Relaxed structures from a DFT study of O at the Σ3 (111)[1-10] symmetric tilt grain boundary in fcc Ir

They can include metastable forms and reference structures, such as a clean host or a free molecule. Learned potentials proposed many of the starting structures, and made any amorphous part.

A periodic cell (144 Ir and 1 O atoms), relaxed in r2SCAN with the first 12 atoms held:
145
Lattice="8.1564 -4.7091 0 8.1564 4.7091 0 0 0 26.646" pbc="T T T"
Ir 6.118 -3.532 0
Ir 8.836 -3.532 0
Ir 2.04 -1.177 0
Ir 4.758 -1.177 0
Ir 7.477 -1.177 0
Ir 10.196 -1.177 0
Ir 12.914 -1.177 0
Ir 3.399 1.177 0
Ir 6.117 1.177 0
Ir 8.836 1.177 0
Ir 11.555 1.177 0
Ir 7.477 3.532 0
Ir 7.48 -4.317 2.22
Ir 3.401 -1.964 2.223
Ir 6.12 -1.963 2.222
Ir 8.838 -1.964 2.22
Ir 11.557 -1.963 2.223
Ir 2.04 0.392 2.22
Ir 4.761 0.391 2.223
Ir 7.479 0.392 2.223
Ir 10.198 0.392 2.223
Ir 12.916 0.391 2.223
Ir 6.119 2.746 2.223
Ir 8.838 2.746 2.223
Ir 4.761 -2.748 4.426
Ir 7.481 -2.749 4.424
Ir 10.196 -2.749 4.425
Ir 0.682 -0.391 4.425
Ir 3.394 -0.39 4.42
Ir 6.12 -0.394 4.426
Ir 8.839 -0.402 4.42
Ir 11.557 -0.394 4.426
Ir 14.283 -0.389 4.42
Ir 4.76 1.961 4.426
Ir 7.479 1.962 4.426
Ir 10.197 1.962 4.426
Ir 6.119 -3.532 6.641
Ir 4.752 -1.174 6.631
Ir 7.478 -1.178 6.641
Ir 10.204 -1.178 6.642
Ir 12.928 -1.174 6.631
Ir 3.406 1.178 6.642
Ir 6.121 1.176 6.645
Ir 8.841 1.164 6.631
Ir 11.559 1.176 6.645
Ir 7.482 3.526 6.642
Ir 10.199 3.526 6.642
Ir 8.84 -3.534 6.654
Ir 6.091 -1.947 8.824
Ir 11.591 -1.946 8.825
Ir 8.841 2.709 8.825
Ir 7.482 -4.318 8.874
Ir 3.398 -1.959 8.863
Ir 8.841 -1.966 8.874
Ir 2.043 0.391 8.872
Ir 4.755 0.392 8.863
Ir 7.483 0.383 8.862
Ir 10.199 0.383 8.863
Ir 12.926 0.393 8.862
Ir 6.127 2.75 8.863
Ir 7.261 -2.622 11.006
Ir 10.423 -2.621 11.007
Ir 8.841 4.057 11.007
Ir 3.392 -0.388 11.087
Ir 6.094 -0.355 11.082
Ir 8.842 -0.409 11.089
Ir 11.59 -0.354 11.082
Ir 14.291 -0.388 11.089
Ir 7.462 1.914 11.082
Ir 10.223 1.914 11.084
Ir 4.814 1.963 11.084
Ir 12.871 1.964 11.082
O 8.842 -3.535 11.676
Ir 6.134 -3.531 13.334
Ir 2.039 -1.175 13.334
Ir 4.758 -1.177 13.334
Ir 7.485 -1.192 13.334
Ir 10.204 -1.191 13.335
Ir 12.93 -1.177 13.332
Ir 3.398 1.177 13.334
Ir 6.125 1.173 13.329
Ir 8.844 1.164 13.332
Ir 11.563 1.174 13.329
Ir 7.493 3.532 13.335
Ir 8.845 -3.536 13.628
Ir 7.45 -2.731 15.627
Ir 10.234 -2.731 15.627
Ir 3.404 -0.395 15.567
Ir 6.124 -0.391 15.574
Ir 8.843 -0.397 15.566
Ir 11.56 -0.391 15.573
Ir 14.282 -0.395 15.566
Ir 4.768 1.957 15.574
Ir 7.479 1.958 15.573
Ir 10.206 1.957 15.574
Ir 12.917 1.957 15.574
Ir 8.842 4.276 15.627
Ir 3.405 -1.965 17.781
Ir 6.111 -1.958 17.801
Ir 8.841 -1.959 17.791
Ir 11.572 -1.958 17.801
Ir 2.05 0.387 17.792
Ir 4.765 0.389 17.781
Ir 7.482 0.392 17.781
Ir 10.2 0.392 17.781
Ir 12.918 0.389 17.781
Ir 15.633 0.387 17.791
Ir 6.12 2.744 17.781
Ir 8.841 2.731 17.801
Ir 6.121 -3.533 20.003
Ir 8.841 -3.534 20.004
Ir 4.757 -1.176 20.01
Ir 7.48 -1.179 20.003
Ir 10.202 -1.179 20.003
Ir 12.926 -1.177 20.011
Ir 3.405 1.176 20.003
Ir 6.123 1.175 20.002
Ir 8.841 1.168 20.011
Ir 11.56 1.175 20.002
Ir 7.482 3.528 20.003
Ir 10.2 3.527 20.003
Ir 4.76 -2.748 22.222
Ir 7.479 -2.748 22.22
Ir 10.199 -2.748 22.22
Ir 0.683 -0.395 22.22
Ir 3.4 -0.393 22.222
Ir 6.119 -0.393 22.222
Ir 8.839 -0.394 22.222
Ir 11.558 -0.393 22.222
Ir 14.277 -0.394 22.222
Ir 4.762 1.961 22.222
Ir 7.479 1.96 22.222
Ir 10.199 1.959 22.222
Ir 7.478 -4.317 24.423
Ir 3.399 -1.962 24.424
Ir 6.118 -1.962 24.423
Ir 8.837 -1.963 24.423
Ir 11.556 -1.962 24.424
Ir 2.039 0.393 24.423
Ir 4.758 0.393 24.424
Ir 7.477 0.392 24.425
Ir 10.196 0.392 24.425
Ir 12.915 0.393 24.425
Ir 6.119 2.747 24.425
Ir 8.837 2.747 24.424

A periodic cell (143 Ir and 1 O atoms), relaxed in r2SCAN with the first 12 atoms held:
144
Lattice="8.1564 -4.7091 0 8.1564 4.7091 0 0 0 26.646" pbc="T T T"
Ir 6.118 -3.532 0
Ir 8.836 -3.532 0
Ir 2.04 -1.177 0
Ir 4.758 -1.177 0
Ir 7.477 -1.177 0
Ir 10.196 -1.177 0
Ir 12.914 -1.177 0
Ir 3.399 1.177 0
Ir 6.117 1.177 0
Ir 8.836 1.177 0
Ir 11.555 1.177 0
Ir 7.477 3.532 0
Ir 7.482 -4.315 2.227
Ir 3.399 -1.961 2.233
Ir 6.12 -1.964 2.233
Ir 8.839 -1.963 2.232
Ir 11.555 -1.963 2.232
Ir 2.04 0.393 2.232
Ir 4.755 0.394 2.227
Ir 7.48 0.391 2.233
Ir 10.196 0.387 2.227
Ir 12.913 0.391 2.233
Ir 6.116 2.746 2.233
Ir 8.837 2.749 2.232
Ir 4.757 -2.747 4.44
Ir 7.474 -2.745 4.443
Ir 10.195 -2.747 4.445
Ir 3.398 -0.395 4.443
Ir 6.112 -0.39 4.433
Ir 8.833 -0.391 4.443
Ir 11.558 -0.392 4.443
Ir 14.279 -0.389 4.433
Ir 4.76 1.964 4.443
Ir 7.476 1.962 4.44
Ir 10.196 1.956 4.432
Ir 8.838 4.314 4.443
Ir 6.123 -3.532 6.662
Ir 8.842 -3.53 6.667
Ir 4.756 -1.174 6.662
Ir 7.476 -1.177 6.663
Ir 10.197 -1.184 6.667
Ir 12.917 -1.177 6.663
Ir 3.395 1.179 6.667
Ir 6.113 1.177 6.662
Ir 8.839 1.172 6.662
Ir 11.554 1.172 6.661
Ir 7.481 3.536 6.661
Ir 10.197 3.529 6.663
Ir 7.483 -4.316 8.91
Ir 6.102 -1.968 8.889
Ir 8.709 -1.889 8.9
Ir 11.684 -1.891 8.902
Ir 2.042 0.244 8.902
Ir 4.756 0.394 8.909
Ir 7.474 0.408 8.889
Ir 10.198 0.387 8.91
Ir 12.918 0.408 8.889
Ir 6.137 2.741 8.889
Ir 8.825 2.736 8.889
Ir 11.57 2.733 8.889
O 10.194 -2.746 9.885
Ir 7.488 -2.75 11.123
Ir 4.76 -2.748 11.097
Ir 0.685 -0.384 11.124
Ir 3.398 -0.385 11.122
Ir 6.118 -0.393 11.105
Ir 8.844 -0.4 11.123
Ir 11.55 -0.402 11.124
Ir 14.277 -0.393 11.105
Ir 4.751 1.958 11.122
Ir 7.479 1.961 11.097
Ir 10.198 1.959 11.105
Ir 8.859 -3.521 13.291
Ir 2.042 -1.166 13.315
Ir 4.765 -1.176 13.325
Ir 7.491 -1.185 13.315
Ir 10.197 -1.203 13.291
Ir 12.905 -1.185 13.315
Ir 3.379 1.188 13.291
Ir 6.119 1.17 13.325
Ir 8.843 1.179 13.326
Ir 11.552 1.179 13.325
Ir 14.275 1.17 13.326
Ir 7.474 3.533 13.325
Ir 7.48 -2.749 15.547
Ir 10.196 -2.748 15.511
Ir 0.681 -0.391 15.546
Ir 3.399 -0.39 15.547
Ir 8.839 -0.395 15.547
Ir 11.554 -0.395 15.546
Ir 14.275 -0.394 15.55
Ir 4.756 1.961 15.547
Ir 10.197 1.962 15.55
Ir 4.758 -2.748 15.55
Ir 6.119 -0.393 15.55
Ir 7.477 1.962 15.55
Ir 7.478 -4.316 17.76
Ir 3.398 -1.96 17.754
Ir 6.12 -1.963 17.755
Ir 8.839 -1.964 17.757
Ir 11.553 -1.964 17.757
Ir 2.039 0.395 17.757
Ir 4.757 0.393 17.759
Ir 7.479 0.391 17.755
Ir 10.196 0.391 17.76
Ir 12.913 0.391 17.755
Ir 6.115 2.746 17.754
Ir 8.837 2.749 17.755
Ir 6.118 -3.533 19.981
Ir 8.838 -3.532 19.982
Ir 2.04 -1.177 19.98
Ir 4.76 -1.178 19.98
Ir 7.479 -1.178 19.98
Ir 10.197 -1.179 19.982
Ir 12.915 -1.178 19.98
Ir 3.399 1.177 19.983
Ir 6.119 1.176 19.98
Ir 8.837 1.177 19.981
Ir 11.556 1.178 19.98
Ir 7.477 3.53 19.98
Ir 4.759 -2.748 22.204
Ir 7.478 -2.748 22.206
Ir 10.196 -2.747 22.205
Ir 0.68 -0.393 22.206
Ir 3.399 -0.393 22.206
Ir 6.119 -0.393 22.203
Ir 8.838 -0.393 22.206
Ir 11.556 -0.392 22.206
Ir 14.274 -0.394 22.203
Ir 4.759 1.961 22.206
Ir 7.478 1.962 22.204
Ir 10.197 1.963 22.203
Ir 7.476 -4.317 24.415
Ir 3.398 -1.963 24.415
Ir 6.117 -1.961 24.415
Ir 8.836 -1.962 24.416
Ir 11.555 -1.962 24.416
Ir 2.039 0.393 24.416
Ir 4.758 0.393 24.414
Ir 7.476 0.393 24.415
Ir 10.195 0.393 24.415
Ir 12.915 0.393 24.415
Ir 6.118 2.748 24.415
Ir 8.836 2.746 24.415

A periodic cell (144 Ir and 1 O atoms), relaxed in r2SCAN with the first 12 atoms held:
145
Lattice="8.1564 -4.7091 0 8.1564 4.7091 0 0 0 26.646" pbc="T T T"
Ir 6.118 -3.532 0
Ir 8.836 -3.532 0
Ir 2.04 -1.177 0
Ir 4.758 -1.177 0
Ir 7.477 -1.177 0
Ir 10.196 -1.177 0
Ir 12.914 -1.177 0
Ir 3.399 1.177 0
Ir 6.117 1.177 0
Ir 8.836 1.177 0
Ir 11.555 1.177 0
Ir 7.477 3.532 0
Ir 7.477 -4.317 2.224
Ir 6.113 -1.96 2.216
Ir 8.836 -1.962 2.224
Ir 11.558 -1.961 2.224
Ir 2.04 0.392 2.223
Ir 4.761 0.393 2.224
Ir 7.478 0.392 2.225
Ir 10.197 0.386 2.216
Ir 12.916 0.392 2.225
Ir 6.124 2.75 2.216
Ir 8.837 2.744 2.224
Ir 11.557 2.744 2.224
Ir 4.762 -2.748 4.431
Ir 7.469 -2.743 4.414
Ir 10.196 -2.744 4.422
Ir 3.402 -0.395 4.422
Ir 6.12 -0.395 4.431
Ir 8.838 -0.39 4.431
Ir 11.554 -0.389 4.431
Ir 14.273 -0.395 4.431
Ir 4.766 1.966 4.414
Ir 7.473 1.962 4.431
Ir 10.196 1.953 4.414
Ir 8.834 4.315 4.422
Ir 8.802 -3.512 6.604
Ir 3.434 1.197 6.604
Ir 10.197 3.491 6.604
Ir 4.763 -1.18 6.659
Ir 7.48 -1.173 6.653
Ir 10.197 -1.172 6.658
Ir 12.913 -1.173 6.654
Ir 6.122 1.172 6.653
Ir 8.832 1.177 6.654
Ir 11.562 1.177 6.653
Ir 14.272 1.173 6.653
Ir 7.474 3.528 6.658
Ir 2.04 0.392 8.595
Ir 3.403 -1.956 8.885
Ir 6.127 -1.968 8.884
Ir 8.845 -1.965 8.884
Ir 11.551 -1.964 8.883
Ir 4.756 0.386 8.885
Ir 7.479 0.391 8.886
Ir 10.197 0.401 8.884
Ir 12.917 0.392 8.886
Ir 15.64 0.387 8.884
Ir 6.111 2.742 8.884
Ir 8.836 2.751 8.883
O 2.043 0.391 10.537
Ir 7.489 -2.754 11.108
Ir 6.17 -0.396 11.104
Ir 11.581 -0.351 11.104
Ir 14.227 -0.396 11.103
Ir 8.816 -0.35 11.103
Ir 7.454 1.919 11.104
Ir 12.944 1.919 11.104
Ir 4.753 1.956 11.106
Ir 10.198 1.969 11.106
Ir 10.199 -2.492 11.208
Ir 3.623 -0.522 11.21
Ir 8.617 4.187 11.208
Ir 8.838 -3.532 13.35
Ir 3.406 1.177 13.348
Ir 10.2 3.526 13.348
Ir 4.797 -1.199 13.396
Ir 7.487 -1.179 13.351
Ir 12.914 -1.18 13.351
Ir 10.2 -1.141 13.396
Ir 6.119 1.17 13.351
Ir 8.838 1.18 13.351
Ir 11.563 1.18 13.351
Ir 14.281 1.17 13.351
Ir 7.447 3.51 13.396
Ir 7.482 -2.75 15.581
Ir 10.199 -2.749 15.583
Ir 0.684 -0.394 15.583
Ir 3.401 -0.393 15.582
Ir 6.125 -0.393 15.588
Ir 8.837 -0.391 15.588
Ir 11.561 -0.391 15.587
Ir 14.273 -0.393 15.588
Ir 4.76 1.959 15.581
Ir 7.478 1.957 15.587
Ir 10.199 1.962 15.581
Ir 12.919 1.956 15.588
Ir 3.402 -1.965 17.787
Ir 6.122 -1.965 17.784
Ir 8.838 -1.961 17.787
Ir 11.558 -1.961 17.786
Ir 2.041 0.391 17.781
Ir 4.763 0.391 17.787
Ir 7.479 0.392 17.798
Ir 10.198 0.395 17.784
Ir 12.916 0.391 17.798
Ir 15.633 0.391 17.787
Ir 6.117 2.744 17.784
Ir 8.837 2.744 17.786
Ir 6.122 -3.533 20.005
Ir 8.84 -3.534 20.002
Ir 2.042 -1.178 20.002
Ir 4.76 -1.178 20.003
Ir 7.48 -1.18 20.005
Ir 10.198 -1.179 20.003
Ir 12.917 -1.18 20.005
Ir 3.401 1.176 20.002
Ir 6.119 1.177 20.006
Ir 8.84 1.177 20.005
Ir 11.556 1.177 20.006
Ir 7.48 3.531 20.003
Ir 4.759 -2.747 22.221
Ir 7.479 -2.748 22.22
Ir 10.197 -2.748 22.221
Ir 0.682 -0.393 22.221
Ir 3.4 -0.393 22.221
Ir 6.119 -0.393 22.221
Ir 8.838 -0.393 22.221
Ir 11.556 -0.393 22.221
Ir 14.275 -0.394 22.221
Ir 4.758 1.962 22.22
Ir 7.478 1.962 22.221
Ir 10.197 1.962 22.22
Ir 7.477 -4.317 24.424
Ir 3.398 -1.962 24.424
Ir 6.118 -1.962 24.422
Ir 8.837 -1.962 24.424
Ir 11.554 -1.962 24.424
Ir 2.039 0.393 24.424
Ir 4.758 0.393 24.424
Ir 7.476 0.393 24.423
Ir 10.196 0.393 24.422
Ir 12.914 0.393 24.423
Ir 6.117 2.747 24.422
Ir 8.836 2.748 24.424

A periodic cell (143 Ir and 1 O atoms), relaxed in r2SCAN with the first 12 atoms held:
144
Lattice="8.1564 -4.7091 0 8.1564 4.7091 0 0 0 26.646" pbc="T T T"
Ir 6.118 -3.532 0
Ir 8.836 -3.532 0
Ir 2.04 -1.177 0
Ir 4.758 -1.177 0
Ir 7.477 -1.177 0
Ir 10.196 -1.177 0
Ir 12.914 -1.177 0
Ir 3.399 1.177 0
Ir 6.117 1.177 0
Ir 8.836 1.177 0
Ir 11.555 1.177 0
Ir 7.477 3.532 0
Ir 6.116 -1.964 2.23
Ir 8.834 -1.966 2.227
Ir 11.553 -1.964 2.229
Ir 2.036 0.391 2.227
Ir 4.755 0.391 2.229
Ir 7.475 0.39 2.231
Ir 10.193 0.39 2.228
Ir 12.912 0.391 2.229
Ir 15.631 0.39 2.231
Ir 6.116 2.745 2.228
Ir 8.835 2.745 2.23
Ir 11.553 2.745 2.231
Ir 7.474 -2.747 4.438
Ir 10.193 -2.749 4.436
Ir 3.397 -0.396 4.439
Ir 6.112 -0.393 4.436
Ir 8.833 -0.393 4.439
Ir 11.552 -0.395 4.438
Ir 14.272 -0.394 4.435
Ir 4.755 1.96 4.438
Ir 7.474 1.959 4.438
Ir 10.193 1.957 4.436
Ir 12.911 1.96 4.438
Ir 8.835 4.314 4.437
Ir 8.832 -3.536 6.656
Ir 4.763 -1.183 6.67
Ir 7.476 -1.18 6.658
Ir 10.194 -1.179 6.657
Ir 12.918 -1.176 6.654
Ir 3.398 1.175 6.657
Ir 6.114 1.175 6.662
Ir 8.835 1.182 6.67
Ir 11.553 1.173 6.661
Ir 14.27 1.173 6.661
Ir 7.472 3.529 6.661
Ir 10.194 3.53 6.658
Ir 6.105 -1.964 8.877
Ir 8.824 -1.961 8.869
Ir 11.548 -1.967 8.885
Ir 2.035 0.378 8.87
Ir 4.747 0.391 8.89
Ir 7.467 0.386 8.885
Ir 10.19 0.382 8.889
Ir 12.907 0.386 8.888
Ir 15.628 0.388 8.886
Ir 6.109 2.741 8.888
Ir 8.83 2.735 8.877
Ir 11.546 2.74 8.885
Ir 10.133 -2.785 11
Ir 7.45 -2.753 11.099
Ir 3.374 -0.403 11.106
Ir 6.102 -0.403 11.094
Ir 8.816 -0.41 11.105
Ir 11.556 -0.397 11.093
Ir 14.289 -0.385 11.11
Ir 4.755 1.965 11.092
Ir 7.471 1.96 11.106
Ir 10.179 1.953 11.096
Ir 12.911 1.957 11.105
Ir 8.817 4.293 11.097
O 9.695 -3.039 12.94
Ir 6.141 -3.534 13.322
Ir 7.461 -1.167 13.328
Ir 12.938 -1.166 13.32
Ir 4.777 -1.144 13.329
Ir 6.116 1.185 13.326
Ir 8.877 1.173 13.329
Ir 11.563 1.169 13.325
Ir 7.488 3.549 13.322
Ir 10.198 3.51 13.329
Ir 10.179 -1.148 13.374
Ir 3.418 1.146 13.375
Ir 7.505 -2.754 15.515
Ir 4.774 -2.739 15.546
Ir 0.689 -0.367 15.516
Ir 14.313 -0.372 15.537
Ir 7.493 1.97 15.546
Ir 10.204 -2.742 15.617
Ir 3.384 -0.396 15.563
Ir 6.125 -0.393 15.559
Ir 8.829 -0.407 15.564
Ir 11.571 -0.386 15.557
Ir 4.773 1.972 15.557
Ir 10.199 1.966 15.558
Ir 7.487 -4.312 17.756
Ir 3.402 -1.959 17.763
Ir 6.124 -1.96 17.764
Ir 8.84 -1.96 17.768
Ir 11.573 -1.953 17.776
Ir 2.042 0.394 17.767
Ir 4.762 0.398 17.764
Ir 7.481 0.394 17.763
Ir 10.203 0.392 17.764
Ir 12.924 0.4 17.756
Ir 8.842 2.75 17.763
Ir 6.13 2.751 17.756
Ir 6.125 -3.53 19.988
Ir 8.841 -3.53 19.983
Ir 2.046 -1.174 19.989
Ir 4.771 -1.179 19.975
Ir 7.484 -1.175 19.989
Ir 10.201 -1.174 19.992
Ir 12.919 -1.176 19.976
Ir 3.405 1.18 19.992
Ir 6.123 1.181 19.987
Ir 8.843 1.188 19.976
Ir 11.562 1.179 19.987
Ir 7.483 3.536 19.989
Ir 4.763 -2.745 22.208
Ir 7.482 -2.745 22.209
Ir 10.2 -2.746 22.21
Ir 0.685 -0.391 22.209
Ir 3.405 -0.392 22.206
Ir 6.12 -0.389 22.209
Ir 8.84 -0.388 22.206
Ir 11.561 -0.392 22.208
Ir 14.279 -0.391 22.209
Ir 4.763 1.965 22.208
Ir 7.482 1.964 22.207
Ir 10.201 1.962 22.209
Ir 7.48 -4.314 24.42
Ir 3.401 -1.961 24.416
Ir 6.12 -1.961 24.416
Ir 8.838 -1.961 24.418
Ir 11.557 -1.96 24.417
Ir 2.04 0.394 24.418
Ir 4.76 0.394 24.416
Ir 7.479 0.395 24.416
Ir 10.198 0.393 24.415
Ir 12.917 0.394 24.416
Ir 6.12 2.748 24.416
Ir 8.839 2.748 24.417

A periodic cell (144 Ir and 1 O atoms), relaxed in r2SCAN with the first 12 atoms held:
145
Lattice="8.1564 -4.7091 0 8.1564 4.7091 0 0 0 26.646" pbc="T T T"
Ir 6.118 -3.532 0
Ir 8.836 -3.532 0
Ir 2.04 -1.177 0
Ir 4.758 -1.177 0
Ir 7.477 -1.177 0
Ir 10.196 -1.177 0
Ir 12.914 -1.177 0
Ir 3.399 1.177 0
Ir 6.117 1.177 0
Ir 8.836 1.177 0
Ir 11.555 1.177 0
Ir 7.477 3.532 0
Ir 7.48 -4.316 2.22
Ir 3.399 -1.963 2.22
Ir 6.118 -1.962 2.22
Ir 8.837 -1.963 2.221
Ir 11.555 -1.963 2.222
Ir 2.04 0.393 2.222
Ir 4.757 0.393 2.219
Ir 7.477 0.392 2.221
Ir 10.196 0.389 2.22
Ir 12.915 0.392 2.22
Ir 6.119 2.747 2.22
Ir 8.837 2.746 2.22
Ir 4.758 -2.747 4.423
Ir 7.475 -2.746 4.424
Ir 10.195 -2.747 4.425
Ir 3.399 -0.395 4.424
Ir 6.112 -0.389 4.415
Ir 8.835 -0.391 4.424
Ir 11.557 -0.391 4.424
Ir 14.279 -0.389 4.415
Ir 4.761 1.963 4.424
Ir 7.477 1.962 4.423
Ir 10.196 1.956 4.415
Ir 8.836 4.314 4.424
Ir 8.834 -3.535 6.637
Ir 4.761 -1.178 6.643
Ir 7.469 -1.173 6.626
Ir 10.197 -1.174 6.637
Ir 12.924 -1.173 6.626
Ir 3.403 1.175 6.637
Ir 6.12 1.175 6.643
Ir 8.839 1.178 6.643
Ir 11.555 1.179 6.644
Ir 14.275 1.175 6.643
Ir 7.475 3.531 6.644
Ir 10.196 3.521 6.626
Ir 8.796 -1.939 8.813
Ir 11.597 -1.939 8.812
Ir 2.04 0.344 8.812
Ir 6.112 -1.964 8.861
Ir 4.762 0.39 8.875
Ir 7.476 0.398 8.861
Ir 10.197 0.397 8.874
Ir 12.917 0.398 8.862
Ir 15.63 0.389 8.874
Ir 6.125 2.744 8.862
Ir 8.832 2.742 8.862
Ir 11.561 2.742 8.862
Ir 10.196 -2.747 10.793
Ir 7.483 -2.75 11.079
Ir 4.759 -2.747 11.082
Ir 0.681 -0.388 11.078
Ir 3.399 -0.387 11.08
Ir 6.127 -0.398 11.085
Ir 8.842 -0.396 11.079
Ir 11.552 -0.395 11.078
Ir 14.266 -0.398 11.086
Ir 4.754 1.959 11.079
Ir 7.477 1.961 11.082
Ir 10.196 1.972 11.086
O 10.198 -2.749 12.731
Ir 2.042 -1.155 13.331
Ir 4.787 -1.219 13.335
Ir 7.502 -1.191 13.331
Ir 12.897 -1.191 13.331
Ir 6.168 1.173 13.335
Ir 8.817 1.218 13.333
Ir 11.581 1.217 13.334
Ir 14.229 1.174 13.333
Ir 7.455 3.489 13.334
Ir 8.621 -3.66 13.414
Ir 10.199 -0.927 13.414
Ir 3.619 1.05 13.412
Ir 4.76 -2.747 15.593
Ir 7.462 -2.743 15.605
Ir 10.197 -2.748 15.593
Ir 3.404 -0.411 15.605
Ir 6.126 -0.397 15.579
Ir 8.826 -0.382 15.605
Ir 11.57 -0.382 15.605
Ir 14.268 -0.397 15.579
Ir 4.777 1.967 15.605
Ir 7.478 1.961 15.593
Ir 10.197 1.969 15.579
Ir 8.834 4.299 15.605
Ir 6.115 -1.961 17.796
Ir 8.836 -1.962 17.783
Ir 11.559 -1.961 17.783
Ir 2.04 0.389 17.783
Ir 4.762 0.39 17.794
Ir 7.475 0.394 17.796
Ir 10.197 0.396 17.793
Ir 12.919 0.393 17.796
Ir 15.631 0.39 17.793
Ir 6.122 2.749 17.796
Ir 8.838 2.743 17.796
Ir 11.556 2.742 17.796
Ir 6.121 -3.531 20.011
Ir 8.837 -3.532 20.004
Ir 2.041 -1.175 20.006
Ir 4.757 -1.178 20.011
Ir 7.48 -1.179 20.006
Ir 10.197 -1.178 20.004
Ir 12.914 -1.179 20.006
Ir 3.4 1.176 20.004
Ir 6.118 1.179 20.011
Ir 8.837 1.174 20.011
Ir 11.557 1.175 20.012
Ir 7.481 3.532 20.012
Ir 4.759 -2.748 22.226
Ir 7.479 -2.747 22.224
Ir 10.197 -2.748 22.219
Ir 0.681 -0.393 22.224
Ir 3.399 -0.392 22.223
Ir 6.118 -0.392 22.224
Ir 8.837 -0.394 22.223
Ir 11.557 -0.393 22.224
Ir 14.275 -0.393 22.224
Ir 4.758 1.962 22.223
Ir 7.478 1.962 22.226
Ir 10.197 1.961 22.224
Ir 7.478 -4.316 24.425
Ir 3.398 -1.962 24.425
Ir 6.118 -1.962 24.425
Ir 8.836 -1.962 24.425
Ir 11.555 -1.962 24.425
Ir 2.039 0.393 24.425
Ir 4.757 0.393 24.425
Ir 7.477 0.392 24.425
Ir 10.196 0.392 24.425
Ir 12.914 0.393 24.425
Ir 6.117 2.747 24.425
Ir 8.836 2.747 24.425

A periodic cell (144 Ir and 1 O atoms), relaxed in r2SCAN with the first 12 atoms held:
145
Lattice="8.1564 -4.7091 0 8.1564 4.7091 0 0 0 26.646" pbc="T T T"
Ir 6.118 -3.532 0
Ir 8.836 -3.532 0
Ir 2.04 -1.177 0
Ir 4.758 -1.177 0
Ir 7.477 -1.177 0
Ir 10.196 -1.177 0
Ir 12.914 -1.177 0
Ir 3.399 1.177 0
Ir 6.117 1.177 0
Ir 8.836 1.177 0
Ir 11.555 1.177 0
Ir 7.477 3.532 0
Ir 7.476 -4.317 2.223
Ir 3.398 -1.962 2.223
Ir 6.117 -1.962 2.223
Ir 8.838 -1.962 2.221
Ir 11.555 -1.962 2.222
Ir 2.04 0.393 2.22
Ir 4.757 0.394 2.221
Ir 7.477 0.392 2.223
Ir 10.196 0.391 2.221
Ir 12.914 0.392 2.22
Ir 6.116 2.747 2.221
Ir 8.836 2.747 2.223
Ir 7.477 -2.744 4.422
Ir 10.194 -2.747 4.426
Ir 0.682 -0.392 4.422
Ir 3.397 -0.396 4.425
Ir 6.114 -0.391 4.422
Ir 8.832 -0.39 4.425
Ir 11.554 -0.391 4.426
Ir 14.276 -0.39 4.425
Ir 4.758 1.962 4.426
Ir 7.474 1.965 4.422
Ir 10.194 1.96 4.422
Ir 12.915 1.96 4.422
Ir 8.834 -3.533 6.637
Ir 2.038 -1.174 6.647
Ir 4.759 -1.174 6.646
Ir 7.479 -1.179 6.646
Ir 10.193 -1.175 6.633
Ir 12.917 -1.176 6.634
Ir 3.399 1.174 6.634
Ir 6.119 1.177 6.637
Ir 8.839 1.177 6.646
Ir 11.555 1.179 6.637
Ir 14.271 1.177 6.647
Ir 7.475 3.53 6.646
Ir 11.552 -1.96 8.843
Ir 7.48 -4.314 8.862
Ir 6.115 -1.961 8.861
Ir 8.825 -1.956 8.853
Ir 2.038 0.382 8.854
Ir 4.758 0.383 8.855
Ir 7.471 0.396 8.861
Ir 10.185 0.4 8.853
Ir 12.923 0.398 8.855
Ir 8.834 2.749 8.861
Ir 11.554 2.743 8.862
Ir 6.126 2.752 8.855
Ir 10.14 -2.772 10.97
Ir 11.549 -0.332 10.971
Ir 4.805 1.935 10.971
Ir 4.764 -2.748 11.077
Ir 7.473 -2.738 11.076
Ir 3.396 -0.386 11.082
Ir 6.109 -0.397 11.077
Ir 8.835 -0.392 11.078
Ir 14.267 -0.393 11.082
Ir 7.477 1.971 11.077
Ir 10.186 1.961 11.076
Ir 8.841 4.312 11.077
O 11.568 -1.968 12.864
Ir 6.155 -3.503 13.323
Ir 8.863 -3.521 13.308
Ir 4.771 -1.224 13.322
Ir 7.439 -1.164 13.323
Ir 11.559 1.149 13.308
Ir 6.096 1.19 13.31
Ir 8.806 1.204 13.323
Ir 7.524 3.545 13.322
Ir 10.189 3.486 13.323
Ir 9.978 -1.051 13.437
Ir 13.147 -1.049 13.454
Ir 3.404 0.913 13.453
Ir 10.196 -2.75 15.572
Ir 7.487 -2.744 15.573
Ir 0.689 -0.39 15.572
Ir 3.402 -0.431 15.632
Ir 6.115 -0.39 15.572
Ir 8.81 -0.377 15.625
Ir 11.558 -0.39 15.572
Ir 14.31 -0.375 15.632
Ir 4.764 1.959 15.575
Ir 7.474 1.964 15.573
Ir 10.199 1.953 15.573
Ir 12.917 1.954 15.572
Ir 7.494 -4.31 17.802
Ir 6.12 -1.963 17.778
Ir 8.836 -1.96 17.789
Ir 11.557 -1.963 17.775
Ir 2.042 0.387 17.79
Ir 4.761 0.387 17.791
Ir 7.467 0.399 17.799
Ir 10.194 0.392 17.789
Ir 12.921 0.393 17.79
Ir 6.124 2.748 17.791
Ir 8.838 2.746 17.778
Ir 11.558 2.729 17.802
Ir 6.121 -3.532 20.003
Ir 8.847 -3.528 20.012
Ir 2.041 -1.179 20.003
Ir 4.761 -1.18 20.003
Ir 7.478 -1.178 20.003
Ir 10.199 -1.179 20.003
Ir 12.916 -1.179 20.004
Ir 3.401 1.177 20.004
Ir 6.112 1.181 20.011
Ir 8.838 1.177 20.003
Ir 11.558 1.167 20.012
Ir 7.481 3.531 20.003
Ir 4.761 -2.747 22.221
Ir 7.478 -2.747 22.222
Ir 10.198 -2.747 22.223
Ir 0.682 -0.394 22.221
Ir 3.4 -0.394 22.22
Ir 6.119 -0.394 22.222
Ir 8.838 -0.393 22.22
Ir 11.557 -0.394 22.223
Ir 14.276 -0.393 22.221
Ir 4.759 1.962 22.223
Ir 7.479 1.962 22.222
Ir 10.197 1.962 22.222
Ir 7.478 -4.317 24.424
Ir 3.399 -1.963 24.424
Ir 6.117 -1.962 24.425
Ir 8.837 -1.962 24.424
Ir 11.556 -1.962 24.425
Ir 2.04 0.392 24.424
Ir 4.758 0.392 24.424
Ir 7.477 0.393 24.424
Ir 10.196 0.392 24.424
Ir 12.915 0.392 24.424
Ir 6.118 2.747 24.424
Ir 8.837 2.747 24.425
